Relaxed surfaces of TeGa2Ge2 (I41/amd)

Miller indices refer to the conventional cell with roughly a = 4.1 Å, c = 29.6 Å. A slab's termination, or an adsorbate's site, needn't be the most stable one. Unless it was free, the lattice is the bulk crystal's, which may come from another functional.

A (001) slab (8 Ga, 8 Ge and 4 Te atoms), relaxed in r2SCAN:
20
Lattice="5.9278 0 0 0 5.9278 0 0 0 28.97" pbc="T T F"
Te 0 0 7.015
Ga 1.22 1.22 8.919
Ga 4.708 4.708 8.919
Ge 2.964 0 10.09
Ge 0 2.964 10.089
Ge 4.449 1.481 11.491
Ge 1.479 4.447 11.491
Ga 0 0 12.747
Ga 2.964 2.964 12.741
Te 1.482 1.482 14.485
Te 4.446 4.446 14.485
Ga 2.964 0 16.229
Ga 0 2.964 16.223
Ge 4.449 1.483 17.479
Ge 1.479 4.445 17.479
Ge 0 0 18.881
Ge 2.964 2.964 18.88
Ga 1.22 1.744 20.051
Ga 4.708 4.184 20.051
Te 0 2.964 21.955

A (001) slab (8 Ga, 8 Ge and 4 Te atoms), relaxed in r2SCAN with the first 8 atoms held:
20
Lattice="4.1916 0 0 0 8.3831 0 0 0 27.23" pbc="T T F"
Ge 0 2.096 11.505
Ge 0 6.287 11.505
Ga 0 0 12.745
Ga 0 4.192 12.745
Te 2.096 0 14.485
Te 2.096 4.192 14.485
Ga 2.096 2.096 16.225
Ga 2.096 6.287 16.225
Te 0 0.634 7.167
Te 0 3.558 7.167
Ga 2.096 0.106 8.832
Ga 2.096 4.085 8.832
Ge 2.096 6.287 10.034
Ge 2.096 2.096 10.213
Ge 0 2.096 17.492
Ge 0 6.287 17.486
Ge 0 4.263 18.939
Ge 0 8.311 18.939
Ga 2.096 0.854 19.726
Ga 2.096 3.338 19.726

A (112) slab (16 Ga, 16 Ge and 8 Te atoms), relaxed in r2SCAN:
40
Lattice="5.9278 0 0 0 15.0056 0 0 0 25.1946" pbc="T T F"
Ge 1.145 4.18 7.654
Ge 3.301 11.683 7.654
Ga 5.177 2.484 7.965
Ga 5.197 9.987 7.965
Te 4.267 7.457 8.1
Te 0.179 14.959 8.1
Ge 2.916 2.949 8.889
Ge 1.53 10.452 8.889
Ga 5.85 5.625 9.257
Ga 4.524 13.128 9.257
Ga 1.512 1.274 10.019
Ga 2.934 8.777 10.019
Ge 4.454 4.046 10.597
Ge 5.919 11.549 10.597
Te 1.432 6.84 11.152
Te 3.014 14.343 11.152
Ge 0.041 2.377 11.685
Ge 4.404 9.88 11.685
Ga 2.937 4.91 12.329
Ga 1.509 12.412 12.329
Ga 4.473 0.837 12.865
Ga 5.901 8.34 12.865
Ge 1.441 3.369 13.51
Ge 3.005 10.872 13.51
Te 4.396 6.409 14.043
Te 0.05 13.912 14.043
Ge 2.955 1.701 14.598
Ge 1.491 9.203 14.598
Ga 5.898 4.473 15.176
Ga 4.476 11.976 15.176
Ga 1.56 0.121 15.937
Ga 2.886 7.624 15.937
Ge 4.494 2.798 16.306
Ge 5.88 10.3 16.306
Te 1.303 5.793 17.094
Te 3.143 13.295 17.094
Ga 2.233 3.262 17.23
Ga 2.213 10.765 17.23
Ge 0.337 1.567 17.541
Ge 4.109 9.069 17.541

A (101) slab (12 Ga, 12 Ge and 6 Te atoms), relaxed in r2SCAN:
30
Lattice="4.1916 0 0 -2.0958 14.8585 0 0 0 26.1624" pbc="T T F"
Te 2.096 7.44 7.259
Ge 0 11.245 7.715
Ga 0 5.941 7.94
Ga 2.096 12.319 8.431
Ge 2.096 2.55 8.584
Ge 0 3.826 9.119
Ga 2.096 8.709 9.703
Ge 0 10.008 9.886
Te 2.096 14.251 10.464
Ga 2.096 1.132 10.615
Ga 0 4.959 11.34
Te 2.096 6.674 11.524
Ge 0 11.017 12.16
Ga 2.096 12.273 12.317
Ge 2.096 2.094 12.919
Ge 0 3.414 13.244
Ga 2.096 8.093 13.846
Ge 0 9.35 14.002
Te 2.096 13.692 14.638
Ga 2.096 0.549 14.822
Ga 0 4.375 15.548
Te 2.096 6.116 15.698
Ge 0 10.358 16.276
Ga 2.096 11.657 16.46
Ge 2.096 1.682 17.044
Ge 0 2.958 17.579
Ga 2.096 8.047 17.731
Ga 0 14.425 18.223
Ge 0 9.121 18.448
Te 2.096 12.927 18.904

A (105) slab (16 Ga, 16 Ge and 8 Te atoms), relaxed in r2SCAN:
40
Lattice="4.1916 0 0 -2.0958 18.0608 0 0 0 25.6674" pbc="T T F"
Ga 0 4.639 6.511
Te 2.096 15.505 6.985
Ge 0 11.87 7.276
Ge 2.096 1.011 7.727
Ga 2.096 12.961 7.846
Ga 2.096 8.462 7.943
Ge 0 2.354 7.959
Te 2.096 5.852 8.13
Ga 0 16.661 8.175
Ge 0 9.654 8.256
Ga 0 2.077 10.446
Te 2.096 13.195 10.694
Ge 0 16.778 10.659
Ga 2.096 6.149 10.815
Ge 0 9.513 10.787
Te 2.096 3.511 11.487
Ga 2.096 10.621 11.473
Ge 2.096 17.902 11.457
Ge 0 7.165 11.595
Ga 0 14.559 11.755
Ga 2.096 17.825 13.912
Ge 0 7.159 14.073
Ga 2.096 3.703 14.195
Te 2.096 10.812 14.18
Ge 0 14.483 14.21
Ge 0 4.81 14.88
Ga 2.096 8.175 14.853
Te 2.096 1.129 14.973
Ge 2.096 15.606 15.008
Ga 0 12.247 15.222
Ge 0 4.67 17.411
Te 2.096 8.471 17.537
Ga 2.096 15.723 17.492
Ga 2.096 5.861 17.724
Ge 0 11.969 17.709
Ga 2.096 1.362 17.822
Ge 2.096 13.313 17.941
Ge 0 2.454 18.392
Te 0 16.879 18.682
Ga 0 9.684 19.157

A (215) slab (24 Ga, 24 Ge and 12 Te atoms), relaxed in r2SCAN:
60
Lattice="9.3726 0 0 -4.6863 15.4384 0 0 0 23.8002" pbc="T T F"
Te 2.89 8.512 7.003
Ge -3.526 12.233 7.101
Ge -0.103 5.203 7.155
Te 1.733 1.214 7.454
Ge 4.702 4.492 7.461
Ga 7.1 3.933 7.592
Ga -1.995 14.153 7.755
Ga -1.63 6.819 8.142
Ga 1.446 10.238 8.115
Ge 3.983 13.415 8.101
Ga 2.853 3.368 8.763
Te -0.939 9.324 8.965
Ge 1.85 12.479 8.951
Ga 0.006 0.071 9.119
Ge 5.546 6.197 9.092
Ga -2.89 11.379 9.349
Ge -0.094 14.028 9.345
Te 7.422 1.809 9.426
Ge 0.92 4.817 9.449
Ga 3.616 7.68 9.388
Te 4.649 9.892 10.679
Ga 5.567 0.348 10.757
Ga -0.882 3.885 10.819
Ge 1.864 6.702 10.8
Ge -1.835 12.985 10.88
Te 3.722 2.278 11.177
Ge 6.595 5.411 11.235
Ga 2.792 11.801 11.16
Ge -3.755 14.571 11.233
Ga 0.002 8.227 11.322
Ga 4.685 4.471 12.478
Ga 1.894 0.897 12.64
Ge -1.909 7.288 12.565
Te 0.964 10.42 12.623
Ge 3.755 13.566 12.567
Ge 1.835 15.151 12.92
Ge 2.822 5.996 13
Ga 5.569 8.813 12.982
Ga -0.88 12.35 13.043
Te 0.037 2.806 13.121
Ga 1.071 5.018 14.412
Ge 3.767 7.881 14.351
Te -2.736 10.889 14.374
Ga 7.576 1.319 14.451
Ge 0.094 14.108 14.456
Ge -0.859 6.501 14.708
Ga 4.68 12.627 14.681
Ge 2.837 0.219 14.849
Te 5.626 3.374 14.835
Ga 1.834 9.33 15.037
Ga 3.24 2.46 15.685
Ga 6.316 5.879 15.658
Ge -3.983 14.722 15.699
Ga 1.995 13.984 16.046
Ga -2.414 8.765 16.208
Ge -0.016 8.206 16.339
Te 2.953 11.484 16.346
Ge 4.79 7.495 16.646
Ge 8.212 0.465 16.699
Te 1.796 4.186 16.797

A (1 1 10) slab (20 Ga, 20 Ge and 10 Te atoms), relaxed in r2SCAN:
50
Lattice="5.9278 0 0 0 20.8806 0 0 0 22.9938" pbc="T T F"
Ge 4.384 1.765 6.856
Ge 0.062 12.205 6.856
Te 4.331 6.2 7.155
Te 0.115 16.64 7.155
Ge 4.28 10.437 7.359
Ge 0.165 20.878 7.359
Ga 5.41 3.803 7.685
Ga 4.963 14.243 7.685
Ga 5.576 8.453 7.883
Ga 4.798 18.893 7.883
Ga 3.212 1.756 9.072
Ga 1.234 12.196 9.072
Te 1.57 4.046 9.352
Ge 2.857 10.343 9.375
Te 2.876 14.486 9.352
Ge 1.589 20.783 9.375
Ga 2.99 6.356 9.504
Ge 1.467 8.295 9.51
Ga 1.456 16.796 9.504
Ge 2.979 18.735 9.51
Ga 4.355 10.212 11.341
Ga 0.091 20.653 11.341
Te 4.515 2.026 11.497
Ge 4.476 6.221 11.481
Ge 5.898 8.271 11.513
Te 5.859 12.466 11.497
Ge 5.898 16.662 11.481
Ge 4.476 18.711 11.513
Ga 0.091 4.28 11.653
Ga 4.355 14.721 11.653
Ge 2.979 6.198 13.484
Ga 1.456 8.137 13.49
Ge 1.467 16.638 13.484
Ga 2.99 18.577 13.49
Te 1.57 0.006 13.642
Ge 1.589 4.15 13.618
Te 2.876 10.447 13.642
Ge 2.857 14.59 13.618
Ga 3.212 2.296 13.921
Ga 1.234 12.737 13.921
Ga 4.798 6.039 15.111
Ga 5.576 16.48 15.111
Ga 5.41 0.249 15.309
Ga 4.963 10.689 15.309
Ge 0.165 4.055 15.634
Ge 4.28 14.496 15.634
Te 0.115 8.293 15.839
Te 4.331 18.733 15.839
Ge 4.384 2.287 16.138
Ge 0.062 12.728 16.138

A (110) slab (32 Ga, 32 Ge and 16 Te atoms), relaxed in r2SCAN:
80
Lattice="5.9278 0 0 0 29.42 0 0 0 26.1155" pbc="T T F"
Te 4.446 7.355 6.873
Ge 1.038 3.977 7.512
Ge 1.926 10.733 7.512
Ga 5.145 2.254 7.866
Ga 3.747 12.456 7.866
Ga 5.738 5.869 8.501
Ga 3.154 8.841 8.501
Te 2.774 14.84 8.496
Ge 5.665 18.069 8.473
Ge 3.227 26.06 8.473
Te 0.19 29.289 8.496
Ge 2.92 2.908 8.669
Ge 0.044 11.802 8.669
Ga 3.671 19.498 9.214
Ga 5.221 24.631 9.214
Te 1.482 7.355 10.037
Ga 4.405 16.51 9.957
Ga 4.486 27.62 9.957
Ga 1.526 1.507 10.14
Ge 4.536 4.311 10.063
Ge 4.355 10.399 10.063
Ga 1.438 13.203 10.14
Ge 1.406 19.013 10.134
Te 4.446 22.065 10.094
Ge 1.557 25.117 10.134
Ge 0.095 2.934 11.541
Ga 2.944 5.582 11.54
Ga 0.02 9.128 11.54
Ge 2.869 11.776 11.541
Te 5.807 14.828 11.581
Ge 2.907 17.593 11.622
Ga 0.043 20.408 11.618
Ga 2.921 23.722 11.618
Ge 0.057 26.537 11.622
Te 3.085 29.302 11.581
Te 4.446 7.355 12.911
Ga 4.506 1.706 12.986
Ga 4.386 13.004 12.986
Ge 4.43 19.02 13.025
Ge 4.462 25.11 13.025
Ge 1.498 4.31 13.091
Ge 1.466 10.4 13.091
Ga 1.422 16.416 13.13
Ga 1.542 27.714 13.13
Te 1.482 22.065 13.205
Te 0.121 0.118 14.534
Ge 3.021 2.883 14.494
Ga 5.885 5.698 14.498
Ga 3.007 9.012 14.498
Ge 5.871 11.827 14.494
Te 2.843 14.592 14.534
Ge 5.833 17.644 14.574
Ga 2.984 20.292 14.576
Ga 5.908 23.838 14.576
Ge 3.059 26.486 14.574
Ge 4.521 4.303 15.982
Te 1.482 7.355 16.022
Ge 4.37 10.407 15.982
Ga 4.402 16.217 15.976
Ga 4.49 27.913 15.976
Ge 1.392 19.021 16.052
Te 4.446 22.065 16.078
Ge 1.572 25.109 16.052
Ga 1.523 1.8 16.158
Ga 1.441 12.91 16.158
Ga 2.257 4.788 16.901
Ga 0.707 9.922 16.901
Ge 3.008 17.618 17.447
Ge 5.884 26.512 17.447
Te 3.154 0.131 17.62
Ge 0.263 3.36 17.643
Ge 2.701 11.35 17.643
Te 5.738 14.579 17.62
Ga 0.19 20.579 17.615
Ga 2.774 23.551 17.615
Ga 0.783 16.964 18.25
Ga 2.181 27.166 18.25
Ge 4.89 18.687 18.603
Ge 4.002 25.443 18.603
Te 1.482 22.065 19.243
